Relaxed point defects in CdSnLi2Se4 (I-42m)

Each is one defect in a periodic cell, named by the atoms that it adds and removes. Nearby atoms may have rearranged, and its site needn't be the most stable one. Unless it was free, the lattice is the bulk crystal's, which may come from another functional.

Cd in place of one Sn atom (Cd7Li12Se24Sn5, charge -1, atomic moments summing to 0.7 μB), loosely relaxed in r2SCAN+rVV10:
48
Lattice="2.9481 -8.8442 -5.8995 2.9481 8.8442 -5.8995 8.8442 -2.9481 5.8995" pbc="T T T"
Cd 5.886 0.002 -11.714
Li 5.884 -3.003 -8.856
Se 7.304 -1.435 -7.631
Se 4.45 1.432 -7.617
Se 4.428 -4.491 -7.453
Cd 8.741 -2.855 -6.005
Cd 3.052 2.861 -5.967
Sn 5.885 -5.884 -5.914
Cd 5.88 0.016 -5.891
Sn 11.777 0.01 -5.896
Sn 5.909 5.877 -5.878
Cd 2.99 -2.889 -5.848
Cd 8.83 2.904 -5.806
Se 7.322 -4.447 -4.39
Se 10.296 -1.402 -4.394
Se 4.5 -7.295 -4.329
Se 13.18 -4.485 -4.301
Se 4.447 -1.469 -4.282
Se 7.371 1.439 -4.275
Se 4.506 4.417 -4.342
Li 5.926 -8.852 -2.951
Li 2.944 -5.868 -2.951
Li 8.831 -5.883 -2.968
Li 11.724 -2.914 -2.966
Li 5.853 -2.964 -2.94
Li 2.925 -0.071 -2.944
Li 8.875 0.06 -2.902
Li 5.949 2.924 -2.911
Li 8.85 5.891 -2.942
Se 10.258 -4.382 -1.556
Se 7.441 -1.532 -1.582
Se 4.339 1.526 -1.578
Se 10.264 -10.287 -1.516
Se 7.425 -7.397 -1.547
Se 4.389 -4.397 -1.504
Se 1.496 -1.534 -1.481
Se 10.308 1.541 -1.496
Se 7.422 4.387 -1.523
Cd 5.897 -0.002 -0.066
Sn 8.863 -2.936 -0.009
Sn 8.841 2.952 0.018
Se 10.257 -7.412 1.537
Se 4.408 -1.521 1.533
Se 10.299 -1.518 1.534
Se 7.401 1.509 1.537
Se 7.452 -4.342 1.561
Li 8.829 -0.032 2.94
Li 8.854 -5.89 2.955

Sn in place of one Se atom (Cd6Li12Se23Sn7, charge -2), loosely relaxed in r2SCAN+rVV10:
48
Lattice="2.9481 -8.8442 -5.8995 2.9481 8.8442 -5.8995 8.8442 -2.9481 5.8995" pbc="T T T"
Cd 6.012 0.152 -11.429
Li 5.903 -3.011 -8.93
Li 8.744 -0.667 -8.875
Li 5.196 2.769 -8.809
Se 4.496 -4.426 -7.502
Se 7.172 -1.568 -7.302
Se 4.208 1.221 -7.244
Sn 6.038 -5.751 -5.914
Cd 3.038 -2.935 -5.863
Cd 9.169 -2.711 -5.885
Sn 5.872 -0.014 -5.782
Cd 2.925 3.037 -5.726
Se 7.572 -4.247 -4.502
Se 7.409 1.467 -4.414
Se 4.572 4.529 -4.363
Se 13.18 -4.479 -4.256
Se 10.555 -1.206 -4.304
Se 4.465 -1.409 -4.201
Sn 4.732 -7.071 -3.863
Li 8.695 -5.926 -3.09
Li 5.908 -3.134 -3.039
Li 11.615 -3.029 -2.977
Li 5.986 3.031 -2.989
Li 8.848 -0.032 -2.934
Li 2.862 0.049 -2.835
Se 6.897 -7.499 -2.242
Se 4.288 -4.934 -2.195
Se 10.175 -4.515 -1.554
Se 7.335 -1.574 -1.581
Se 4.459 1.612 -1.619
Se 7.554 4.454 -1.581
Se 10.289 1.548 -1.523
Se 10.414 -10.233 -1.296
Se 1.497 -1.355 -1.308
Cd 5.859 -5.976 -0.331
Sn 8.823 -8.429 -0.167
Sn 3.241 -3.038 -0.199
Sn 8.788 -3.004 -0.06
Cd 5.844 0.038 0.01
Sn 8.879 2.995 0.016
Se 7.318 -4.512 1.363
Se 10.162 -1.575 1.536
Se 7.439 1.538 1.531
Se 4.581 -1.595 1.605
Se 10.32 -7.211 1.65
Li 6.193 -2.885 3.019
Li 8.808 -0.039 3.024
Li 8.895 -5.702 3.055

Sn in place of one Se atom (Cd6Li12Se23Sn7, charge -1, atomic moments summing to 0.5 μB), loosely relaxed in r2SCAN+rVV10:
48
Lattice="2.9481 -8.8442 -5.8995 2.9481 8.8442 -5.8995 8.8442 -2.9481 5.8995" pbc="T T T"
Li 5.862 -2.914 -8.909
Li 9.08 -0.315 -8.566
Li 5.566 3.109 -8.552
Se 4.529 -4.477 -7.544
Se 7.266 -1.478 -7.402
Se 4.355 1.356 -7.352
Cd 3.056 -2.956 -5.994
Sn 5.832 -5.981 -5.858
Cd 8.927 -2.936 -5.869
Sn 5.904 0 -5.856
Cd 3.062 -8.72 -5.792
Cd 2.899 2.975 -5.804
Se 13.185 -4.477 -4.409
Se 7.387 -4.445 -4.436
Se 10.447 -1.362 -4.351
Se 7.359 1.449 -4.371
Se 4.494 4.534 -4.359
Se 4.491 -1.442 -4.329
Sn 4.467 -7.347 -3.865
Li 8.817 -5.894 -3.023
Li 5.936 -3.024 -3.018
Li 11.774 -2.995 -2.982
Li 8.853 -0.008 -2.966
Li 5.935 2.996 -3.003
Li 11.759 2.955 -2.968
Li 2.953 -0.01 -2.939
Se 4.377 1.597 -1.677
Se 10.276 -10.274 -1.557
Se 7.461 -7.438 -1.587
Se 4.322 -4.35 -1.614
Se 10.259 -4.394 -1.575
Se 7.423 -1.559 -1.608
Se 1.477 -1.511 -1.58
Se 10.257 1.505 -1.551
Se 7.453 4.395 -1.6
Cd 5.857 -5.915 -0.151
Cd 5.853 0.044 -0.16
Sn 8.924 -8.784 -0.019
Sn 8.836 -2.967 -0.029
Sn 2.951 -2.889 -0.045
Sn 8.818 2.944 -0.013
Se 10.332 -7.341 1.529
Se 7.381 -4.409 1.473
Se 4.43 -1.502 1.486
Se 7.375 1.485 1.482
Se 10.216 -1.562 1.579
Li 5.942 -2.945 2.905
Li 8.815 0.025 2.952

Sn in place of one Cd atom (Cd5Li12Se24Sn7, charge +2), loosely relaxed in r2SCAN+rVV10:
48
Lattice="2.9481 -8.8442 -5.8995 2.9481 8.8442 -5.8995 8.8442 -2.9481 5.8995" pbc="T T T"
Li 5.901 -2.934 -8.812
Li 8.815 -0.054 -8.787
Li 5.862 2.935 -8.804
Se 4.42 -4.472 -7.485
Se 7.288 -1.438 -7.407
Se 4.481 1.415 -7.433
Sn 5.921 -5.854 -6.015
Cd 8.794 -2.966 -5.854
Sn 14.734 -2.947 -5.898
Sn 5.885 0.009 -5.858
Cd 2.95 2.928 -5.892
Sn 11.738 0.029 -5.802
Sn 5.941 5.862 -5.8
Se 4.423 -7.371 -4.429
Se 13.262 -4.411 -4.427
Se 7.338 1.438 -4.355
Se 7.25 -4.539 -4.322
Se 10.363 -1.457 -4.317
Se 4.462 -1.429 -4.321
Se 4.443 4.485 -4.315
Li 8.853 -5.903 -2.956
Li 2.942 0.022 -2.986
Li 8.844 0.013 -2.956
Li 5.904 2.942 -2.969
Li 5.892 -2.926 -2.942
Li 11.799 -2.918 -2.899
Se 7.458 -7.465 -1.574
Se 10.264 -4.378 -1.589
Se 4.33 -4.325 -1.561
Se 7.429 -1.511 -1.574
Se 4.377 1.502 -1.577
Se 10.308 1.531 -1.578
Se 7.395 4.406 -1.558
Se 10.314 -10.324 -1.478
Se 1.47 -1.465 -1.469
Sn 8.822 2.92 -0.11
Cd 5.89 -5.9 -0.036
Cd 11.789 -5.849 -0.007
Sn 8.85 -2.94 -0.046
Cd 5.944 0.01 -0.014
Se 7.425 -4.37 1.503
Se 10.261 -1.545 1.539
Se 7.466 1.57 1.548
Se 10.302 -7.421 1.565
Se 4.391 -1.474 1.578
Li 8.819 -5.882 2.891
Li 5.901 -2.992 2.903
Li 8.871 -0.017 2.886

One interstitial Li atom (Cd16Li33Se64Sn16, charge +1), relaxed in r2SCAN+rVV10:
129
Lattice="11.7923 11.7923 0 -11.7923 11.7923 0 0 11.7923 11.799" pbc="T T T"
Sn 2.93 8.841 0.003
Cd 0.024 11.736 0.02
Cd 5.868 11.825 0.02
Sn 2.962 14.718 0.005
Cd 0.177 17.672 0
Se -1.569 16.17 1.483
Se -4.352 19.195 1.479
Se -1.541 4.368 1.555
Se -4.382 7.42 1.556
Se 1.513 7.419 1.552
Se 4.37 10.247 1.55
Se -7.444 10.259 1.567
Se -1.545 10.253 1.555
Se -10.273 13.321 1.568
Se -4.405 13.262 1.578
Se 1.5 13.333 1.551
Se 7.414 13.328 1.556
Se -7.464 16.131 1.582
Se 4.357 16.162 1.552
Se 1.539 19.241 1.585
Se -1.52 22.11 1.579
Li -2.949 5.905 2.948
Li 2.947 11.8 2.942
Li -0.005 2.965 2.951
Li 2.938 5.914 2.961
Li -5.898 8.845 2.951
Li -0.004 8.849 2.952
Li -8.845 11.802 2.957
Li -2.937 11.771 2.976
Li 8.829 11.831 2.977
Li -5.901 14.743 2.963
Li -0.019 14.767 2.955
Li 5.895 14.754 2.953
Li -2.949 17.697 3.042
Li 2.955 17.687 2.963
Li -5.883 20.622 2.952
Li -0.001 20.653 2.965
Se -1.413 7.312 4.344
Se -4.476 10.363 4.347
Se 1.431 10.368 4.339
Se -7.308 13.21 4.344
Se -1.413 13.207 4.349
Se 4.483 13.213 4.339
Se -10.359 16.266 4.343
Se -4.476 16.256 4.349
Se 1.426 16.267 4.347
Se 7.328 16.27 4.345
Se -7.306 19.104 4.348
Se -1.403 19.116 4.348
Se 4.481 19.106 4.343
Se -4.466 22.163 4.347
Se 1.432 22.164 4.344
Se -1.401 25.009 4.348
Cd -2.947 8.837 5.89
Sn 0.007 11.78 5.898
Sn 5.885 11.779 5.896
Cd -2.946 14.725 5.905
Cd 2.945 14.726 5.896
Cd 8.839 14.725 5.89
Sn -5.901 17.676 5.903
Sn 0.002 17.677 5.901
Sn 5.89 17.676 5.892
Cd -8.847 20.628 5.897
Cd -2.953 20.629 5.904
Cd 2.947 20.625 5.897
Sn 0.001 23.573 5.897
Sn 5.892 23.573 5.897
Cd 2.946 26.522 5.898
Sn 0.002 29.468 5.891
Se -1.434 10.372 7.447
Se -4.498 13.217 7.447
Se 4.465 16.267 7.447
Se -10.386 19.104 7.447
Se 7.293 19.115 7.445
Se -1.423 22.156 7.448
Se -4.488 24.999 7.445
Se -1.423 28.049 7.445
Se 1.409 13.213 7.455
Se -7.332 16.267 7.453
Se -1.435 16.271 7.45
Se -4.487 19.104 7.451
Se 1.411 19.106 7.451
Se -7.331 22.16 7.455
Se 4.461 22.166 7.45
Se 1.408 25.001 7.451
Li -2.936 11.832 8.818
Li -5.895 14.758 8.844
Li -0.003 14.754 8.842
Li 5.908 14.765 8.838
Li -8.837 17.706 8.833
Li -2.95 17.697 8.847
Li 2.936 17.686 8.831
Li 8.84 17.696 8.751
Li -5.896 20.641 8.842
Li -0.003 20.638 8.844
Li 11.774 20.622 8.842
Li 5.894 20.655 8.828
Li -2.964 23.562 8.819
Li 2.946 23.594 8.838
Li -0.001 26.534 8.832
Li 2.944 11.799 8.852
Se -1.521 13.327 10.24
Se -4.359 16.161 10.24
Se 1.535 16.162 10.243
Se -7.412 19.21 10.243
Se -1.518 19.212 10.239
Se 4.351 19.243 10.207
Se -10.271 22.039 10.244
Se -4.357 22.046 10.24
Se 1.542 22.054 10.229
Se 7.412 22.113 10.216
Se -7.401 25.122 10.243
Se -1.497 25.054 10.217
Se 4.374 25.113 10.228
Se 1.565 27.922 10.21
Se -4.334 27.962 10.308
Se -1.549 30.986 10.314
Cd 0.025 11.825 11.775
Sn -2.95 14.738 11.797
Sn 2.93 14.718 11.789
Cd -5.886 17.676 11.797
Cd -0.014 17.677 11.796
Cd 5.713 17.673 11.789
Sn -8.832 20.631 11.79
Sn -2.95 20.614 11.796
Sn 8.842 20.775 11.796
Cd -5.927 23.527 11.775
Sn -2.952 26.366 11.796
Li -2.952 29.475 11.797

Cd in place of one Li atom (Cd17Li31Se64Sn16, charge +1), relaxed in r2SCAN+rVV10:
128
Lattice="11.7923 11.7923 0 -11.7923 11.7923 0 0 11.7923 11.799" pbc="T T T"
Sn -2.951 8.843 0.006
Cd -5.879 11.777 0.012
Cd 0 11.789 0.005
Sn -2.948 14.733 0.001
Sn 2.945 14.729 -0.001
Cd -0.002 17.675 0.004
Cd 5.88 17.685 0.01
Sn 2.951 20.617 0.004
Se -1.591 4.455 1.476
Se -10.219 13.23 1.469
Se -1.542 22.041 1.548
Se -4.379 7.423 1.552
Se 1.518 7.44 1.553
Se -7.434 10.263 1.551
Se -1.539 10.267 1.558
Se 4.358 10.267 1.556
Se -4.377 13.323 1.558
Se 1.516 13.323 1.556
Se 7.411 13.323 1.553
Se -7.434 16.158 1.557
Se -1.539 16.16 1.556
Se 4.353 16.159 1.555
Se -4.381 19.215 1.557
Se 1.516 19.215 1.557
Li 2.975 5.944 2.911
Li -5.897 8.853 2.948
Li -0.001 8.865 2.95
Li 5.895 8.856 2.948
Li 2.943 11.803 2.947
Li 8.816 11.766 2.903
Li 5.881 14.75 2.947
Li -0.002 14.751 2.949
Li -2.944 17.698 2.948
Li 2.946 17.696 2.949
Li -0.003 20.637 2.947
Li -2.946 11.806 2.951
Cd 11.791 14.74 2.952
Li -5.886 14.75 2.952
Li 8.81 17.719 2.988
Li 2.983 23.569 2.985
Se -1.409 7.317 4.343
Se -4.464 10.37 4.339
Se 1.429 10.373 4.342
Se -7.292 13.212 4.345
Se -1.409 13.213 4.342
Se 4.481 13.212 4.341
Se -4.461 16.269 4.341
Se 1.43 16.269 4.341
Se 7.307 16.268 4.344
Se -7.305 19.112 4.348
Se -1.408 19.108 4.341
Se 4.482 19.111 4.34
Se -4.466 22.164 4.346
Se 1.427 22.165 4.34
Se -10.276 16.324 4.42
Se -1.508 24.951 4.429
Cd 2.954 8.852 5.89
Sn -0.003 11.783 5.896
Sn 5.885 11.779 5.892
Cd -2.943 14.73 5.894
Cd 2.941 14.732 5.893
Sn -5.885 17.684 5.893
Sn 0.001 17.678 5.896
Sn 5.88 17.689 5.904
Sn 11.763 17.718 5.939
Cd -2.952 20.614 5.887
Cd 2.957 20.616 5.907
Cd 8.832 20.641 5.906
Sn 0.028 23.537 5.938
Sn 5.908 23.566 5.903
Cd 8.761 14.781 5.962
Cd 3.027 26.479 5.959
Se 1.41 13.21 7.448
Se -1.431 16.271 7.449
Se -1.428 10.368 7.452
Se -4.485 13.214 7.451
Se -7.314 16.291 7.47
Se 4.46 16.267 7.453
Se -10.371 19.119 7.463
Se -4.487 19.115 7.455
Se 1.404 19.113 7.452
Se 7.306 19.105 7.451
Se -7.326 22.162 7.457
Se -1.445 22.156 7.466
Se 4.462 22.168 7.453
Se -4.504 24.984 7.471
Se 1.404 25.014 7.461
Se -1.429 28.053 7.466
Li -2.952 11.795 8.835
Li 2.947 11.804 8.835
Li -5.895 14.749 8.845
Li 0.002 14.752 8.823
Li 5.895 14.755 8.846
Li -2.947 17.701 8.833
Li 2.947 17.706 8.837
Li -5.895 20.648 8.849
Li 5.894 20.646 8.846
Li -0.003 8.856 8.852
Li 8.835 17.698 8.858
Li 0.004 20.648 8.851
Li -2.951 23.597 8.864
Li 2.951 23.596 8.857
Li -0.001 26.543 8.874
Li 2.948 29.492 8.865
Se -1.512 13.324 10.229
Se -4.366 16.176 10.233
Se 1.532 16.159 10.233
Se -7.409 19.219 10.241
Se -1.536 19.23 10.227
Se 4.376 19.214 10.244
Se -10.233 22.044 10.226
Se -4.361 22.056 10.244
Se 1.536 22.061 10.245
Se 7.436 22.057 10.242
Se -7.401 25.099 10.234
Se -1.52 25.111 10.249
Se 4.381 25.118 10.242
Se -4.363 27.949 10.245
Se 1.539 27.956 10.248
Se -1.516 31.004 10.242
Cd 0.047 17.757 11.739
Cd 11.743 23.498 11.732
Sn 2.989 14.761 11.759
Cd 5.908 17.69 11.79
Sn 2.957 20.64 11.792
Cd 5.88 23.564 11.784
Sn 8.805 26.494 11.758
Sn -2.959 32.405 11.789

Li in place of one Cd atom (Cd15Li33Se64Sn16, charge -1), relaxed in r2SCAN+rVV10:
128
Lattice="11.7923 11.7923 0 -11.7923 11.7923 0 0 11.7923 11.799" pbc="T T T"
Cd 0.001 5.846 0
Sn 2.952 8.831 0.002
Sn -8.884 14.689 0.032
Sn -2.952 14.731 0.002
Cd -5.895 17.679 0.01
Cd -0.001 17.718 0
Sn -2.907 20.667 0.031
Se -1.556 4.364 1.55
Se 1.512 7.422 1.548
Se -7.437 10.245 1.55
Se 4.36 10.271 1.546
Se -10.321 13.267 1.504
Se -4.383 13.313 1.548
Se 7.415 13.339 1.55
Se -7.437 16.157 1.538
Se -1.535 16.161 1.548
Se -4.376 19.222 1.539
Se -1.486 22.11 1.498
Se -4.377 7.425 1.554
Se -1.541 10.262 1.55
Se 1.518 13.321 1.551
Se 4.353 16.16 1.553
Se 1.533 19.219 1.552
Li 0.022 2.932 2.896
Li -2.945 5.903 2.941
Li 2.952 5.897 2.941
Li 5.9 8.85 2.942
Li -5.898 8.856 2.942
Li -8.859 11.826 2.898
Li 8.863 11.78 2.896
Li -5.902 14.756 2.941
Li 5.896 14.75 2.942
Li -2.951 17.708 2.941
Li 2.946 17.702 2.942
Li -0.023 20.674 2.897
Li 0 8.854 2.953
Li -2.947 11.803 2.954
Li 2.948 11.802 2.953
Li -0.002 14.75 2.955
Se -1.415 7.317 4.348
Se -4.462 10.365 4.348
Se -7.305 13.203 4.336
Se 4.484 13.219 4.349
Se -10.372 16.261 4.334
Se -4.457 16.264 4.35
Se 1.437 16.267 4.348
Se 7.326 16.269 4.339
Se -1.397 19.116 4.334
Se 4.49 19.107 4.341
Se -4.464 22.175 4.335
Se 1.438 22.163 4.329
Se -1.414 25.007 4.33
Se 1.431 10.371 4.359
Se -1.407 13.21 4.36
Se -7.311 19.111 4.351
Sn 0.001 11.78 5.919
Cd -8.846 14.728 5.879
Cd -2.944 14.73 5.914
Cd 2.942 14.726 5.912
Sn -5.896 17.677 5.896
Sn -0.001 17.681 5.895
Sn 5.896 17.676 5.898
Cd -8.846 20.626 5.915
Cd -2.948 20.63 5.878
Cd 2.945 20.632 5.884
Cd 8.849 20.629 5.911
Sn -5.898 23.572 5.897
Sn -0.001 23.573 5.877
Sn 5.898 23.575 5.898
Cd -2.946 26.517 5.886
Sn 0 29.466 5.895
Se -7.331 16.262 7.443
Se -4.484 19.114 7.442
Se 1.415 19.111 7.445
Se -1.43 22.164 7.437
Se 4.465 22.16 7.448
Se -4.488 25.009 7.448
Se 1.406 25.003 7.436
Se -1.439 28.058 7.447
Se -1.435 10.367 7.468
Se -4.482 13.203 7.458
Se 1.411 13.216 7.467
Se -1.422 16.271 7.458
Se 4.466 16.271 7.457
Se -10.394 19.106 7.457
Se 7.301 19.106 7.455
Se -7.331 22.174 7.459
Li 0.001 20.647 8.843
Li -2.948 23.594 8.842
Li 2.947 23.596 8.842
Li 0.001 26.542 8.842
Li -2.927 11.825 8.896
Li -0.022 14.737 8.893
Li 5.893 14.748 8.854
Li -5.887 14.755 8.854
Li -8.84 17.702 8.854
Li -2.954 17.695 8.854
Li 2.946 17.699 8.854
Li 8.843 17.699 8.854
Li -5.903 20.642 8.854
Li -11.771 20.659 8.894
Li 5.9 20.65 8.854
Li -8.869 23.567 8.898
Se 1.556 16.16 10.246
Se -1.509 19.212 10.249
Se 4.38 19.218 10.243
Se 7.437 22.042 10.245
Se -4.359 22.062 10.248
Se 1.541 22.055 10.246
Se -7.416 25.126 10.244
Se -1.517 25.112 10.245
Se 4.382 25.107 10.247
Se -4.357 27.95 10.244
Se 1.531 27.956 10.249
Se -1.535 31.006 10.245
Se -1.47 13.274 10.284
Se -4.356 16.161 10.257
Se -7.417 19.218 10.257
Se -10.31 22.101 10.291
Li 0 11.794 11.789
Sn -2.908 14.69 11.759
Cd -5.898 17.68 11.788
Sn -2.95 20.622 11.793
Sn -8.888 20.667 11.761
Cd -5.936 23.574 11.795
Cd 0 23.574 11.798
Cd 5.936 23.576 11.796
Sn 2.95 26.525 11.793
